Relaxed structures: P63/mmc V2AlC(0001) on P63/mmc BN(0001)

3 cells of V2AlC(0001) on 4 of BN(0001), with [01-10] along [11-20]; the film is strained by +0.3% and +0.3% in the plane and −0.2% along its normal. The learned potential PET-MAD placed the film on the substrate, for up to three pairs of terminations. DFT then relaxed up to 6 Å on each side of the interface, with the rest of the substrate held and the rest of the film rigid, and the same atoms of each slab alone.

The interface (6 Al, 24 B, 6 C, 24 N and 12 V atoms), relaxed in r2SCAN+rVV10:
72
Lattice="5.0046 0 0 -2.5023 4.3341 0 0 0 43.2" pbc="T T F"
N 1.268 0.723 6.774
N 3.77 0.723 6.774
B 0.017 1.445 6.775
B 2.519 1.445 6.775
N 0.016 2.89 6.774
N 2.519 2.89 6.774
B -1.234 3.612 6.775
B 1.268 3.612 6.775
B 1.242 0.713 10.097
B 3.744 0.713 10.097
N -0.01 1.436 10.097
N 2.493 1.436 10.097
B -0.01 2.88 10.097
B 2.493 2.88 10.097
N -1.261 3.603 10.097
N 1.241 3.603 10.097
N 1.251 0.722 13.466
N 3.753 0.722 13.466
B 0 1.445 13.466
B 2.502 1.445 13.466
N 0 2.889 13.466
N 2.502 2.889 13.466
B -1.251 3.612 13.466
B 1.251 3.612 13.466
B 1.251 0.722 16.702
B 3.753 0.722 16.702
N 0 1.445 16.702
N 2.502 1.445 16.702
B 0 2.889 16.702
B 2.502 2.889 16.702
N -1.251 3.612 16.702
N 1.251 3.612 16.702
N 1.282 0.685 20.014
N 3.785 0.685 20.017
B 0.032 1.408 20.016
B 2.532 1.407 20.016
N 0.03 2.853 20.017
N 2.532 2.851 20.017
B -1.221 3.575 20.017
B 1.282 3.575 20.015
B 3.814 0.649 23.236
N 2.56 1.322 23.213
N 0.05 1.411 23.218
B -0.002 2.837 23.246
N -1.278 3.535 23.216
B 2.518 2.776 23.264
N 1.274 3.531 23.275
B 1.28 0.646 23.447
V 2.925 0.772 25.414
V 0.432 2.043 25.405
V -1.914 3.559 25.41
C -0.37 0.655 26.492
C 2.138 2.148 26.51
C -0.327 3.57 26.504
V 1.31 0.679 27.629
V -1.184 2.123 27.628
V 1.315 3.571 27.603
Al 2.982 0.677 29.771
Al 0.479 2.122 29.771
Al -2.023 3.567 29.771
V 1.314 0.678 31.915
V -1.189 2.123 31.915
V 1.314 3.568 31.915
C -0.355 0.679 33.044
C 2.148 2.123 33.044
C -0.355 3.568 33.044
V 2.984 0.678 34.163
V 0.481 2.122 34.163
V -2.021 3.567 34.163
Al 1.322 0.682 36.366
Al -1.18 2.127 36.366
Al 1.322 3.572 36.366

The strained slab of P63/mmc V2AlC(0001) alone (6 Al, 6 C and 12 V atoms), relaxed in r2SCAN+rVV10:
24
Lattice="5.0046 0 0 -2.5023 4.3341 0 0 0 24" pbc="T T F"
V 2.973 0.661 6.521
V 0.471 2.106 6.521
V -2.031 3.55 6.521
C -0.362 0.663 7.556
C 2.14 2.108 7.556
C -0.362 3.552 7.556
V 1.308 0.666 8.704
V -1.194 2.111 8.704
V 1.308 3.555 8.704
Al 2.974 0.661 10.871
Al 0.471 2.106 10.871
Al -2.031 3.551 10.871
V 1.305 0.662 13.015
V -1.197 2.107 13.015
V 1.305 3.551 13.015
C -0.363 0.662 14.144
C 2.139 2.107 14.144
C -0.363 3.552 14.144
V 2.975 0.661 15.263
V 0.473 2.106 15.263
V -2.029 3.551 15.263
Al 1.314 0.666 17.466
Al -1.188 2.111 17.466
Al 1.314 3.555 17.466

The interface (6 Al, 24 B, 6 C, 24 N and 12 V atoms), relaxed in r2SCAN+rVV10:
72
Lattice="5.0046 0 0 -2.5023 4.3341 0 0 0 44.8" pbc="T T F"
N 1.268 0.723 6.797
N 3.77 0.723 6.797
B 0.017 1.445 6.798
B 2.519 1.445 6.798
N 0.016 2.89 6.797
N 2.519 2.89 6.797
B -1.234 3.612 6.798
B 1.268 3.612 6.798
B 1.242 0.713 10.121
B 3.744 0.713 10.121
N -0.01 1.436 10.121
N 2.493 1.436 10.121
B -0.01 2.88 10.121
B 2.493 2.88 10.121
N -1.261 3.603 10.121
N 1.241 3.603 10.121
N 1.251 0.722 13.489
N 3.753 0.722 13.489
B 0 1.445 13.489
B 2.502 1.445 13.489
N 0 2.889 13.489
N 2.502 2.889 13.489
B -1.251 3.612 13.489
B 1.251 3.612 13.489
B 1.251 0.722 16.725
B 3.753 0.722 16.725
N 0 1.445 16.725
N 2.502 1.445 16.725
B 0 2.889 16.725
B 2.502 2.889 16.725
N -1.251 3.612 16.725
N 1.251 3.612 16.725
N 1.252 0.756 20.035
N 3.754 0.756 20.035
B 0 1.479 20.035
B 2.503 1.479 20.035
N 0.001 2.923 20.035
N 2.503 2.923 20.035
B -1.251 3.646 20.035
B 1.252 3.646 20.035
B 1.246 0.777 23.329
B 3.748 0.776 23.331
N -0.006 1.499 23.328
N 2.497 1.499 23.329
B -0.006 2.944 23.33
B 2.497 2.944 23.33
N -1.257 3.667 23.327
N 1.245 3.666 23.33
Al 0.786 0.236 27.137
Al 3.287 1.681 27.138
Al 0.788 3.128 27.137
V 4.121 0.234 29.278
V 1.618 1.679 29.277
V -0.884 3.123 29.277
C 2.453 0.235 30.4
C -0.049 1.68 30.4
C 2.453 3.124 30.4
V 0.787 0.238 31.517
V 3.289 1.683 31.517
V 0.787 3.127 31.517
Al 4.121 0.234 33.66
Al 1.618 1.678 33.66
Al -0.884 3.123 33.66
V 0.785 0.235 35.809
V 3.287 1.68 35.809
V 0.785 3.124 35.809
C 2.451 0.235 36.939
C -0.051 1.679 36.939
C 2.451 3.124 36.939
V 4.118 0.232 37.998
V 1.615 1.677 37.998
V -0.887 3.122 37.998

The strained slab of P63/mmc V2AlC(0001) alone (6 Al, 6 C and 12 V atoms), relaxed in r2SCAN+rVV10:
24
Lattice="5.0046 0 0 -2.5023 4.3341 0 0 0 24" pbc="T T F"
Al 0.788 0.237 6.606
Al 3.29 1.682 6.606
Al 0.788 3.126 6.606
V 4.122 0.234 8.745
V 1.62 1.679 8.745
V -0.883 3.123 8.745
C 2.455 0.235 9.867
C -0.048 1.68 9.867
C 2.455 3.124 9.867
V 0.788 0.238 10.984
V 3.29 1.683 10.984
V 0.788 3.127 10.984
Al 4.122 0.233 13.127
Al 1.62 1.678 13.127
Al -0.883 3.123 13.127
V 0.786 0.235 15.277
V 3.288 1.68 15.277
V 0.786 3.124 15.277
C 2.452 0.235 16.406
C -0.05 1.679 16.406
C 2.452 3.124 16.406
V 4.119 0.232 17.465
V 1.617 1.677 17.465
V -0.886 3.122 17.465
